Relaxed structures: P42/mnm MgF2(100) on Fm-3m MgO(100)

2 cells of MgF2(100) on 3 of MgO(100), with [001] along [011]; the film is strained by −2.2% and −3.2% in the plane and +3.2% along its normal. The learned potential PET-MAD placed the film on the substrate, for up to three pairs of terminations. DFT then relaxed up to 6 Å on each side of the interface, with the rest of the substrate held and the rest of the film rigid, and the same atoms of each slab alone.

The strained slab of P42/mnm MgF2(100) alone (32 F and 16 Mg atoms), relaxed in r2SCAN+rVV10:
48
Lattice="2.9591 0 0 0 8.8772 0 0 0 32" pbc="T T F"
F 0.006 2.767 6.726
F 0.006 7.206 6.726
Mg 1.485 2.092 7.678
Mg 1.485 6.53 7.678
F 0.006 0.999 8.491
F 0.006 5.437 8.491
F 1.485 3.267 9.229
F 1.485 7.705 9.229
Mg 0.006 4.259 10.065
Mg 0.006 8.697 10.065
F 1.485 0.785 10.932
F 1.485 5.224 10.932
F 0.006 3.006 11.584
F 0.006 7.445 11.584
Mg 1.485 2.046 12.452
Mg 1.485 6.485 12.452
F 0.005 1.109 13.336
F 0.005 5.547 13.336
F 1.485 3.328 13.933
F 1.485 7.766 13.933
Mg 0.005 4.265 14.817
Mg 0.005 8.704 14.817
F 1.485 0.763 15.704
F 1.485 5.202 15.704
F 0.006 2.982 16.297
F 0.006 7.42 16.297
Mg 1.485 2.046 17.185
Mg 1.485 6.485 17.185
F 0.005 1.109 18.069
F 0.005 5.547 18.069
F 1.485 3.328 18.666
F 1.485 7.766 18.666
Mg 0.005 4.265 19.55
Mg 0.005 8.704 19.55
F 1.485 0.784 20.421
F 1.485 5.222 20.421
F 0.005 3.009 21.07
F 0.005 7.448 21.07
Mg 1.485 2.041 21.93
Mg 1.485 6.48 21.93
F 0.005 1.054 22.778
F 0.005 5.492 22.778
F 1.485 3.215 23.512
F 1.485 7.653 23.512
Mg 0.005 4.311 24.324
Mg 0.005 8.749 24.324
F 1.485 0.536 25.292
F 1.485 4.975 25.292
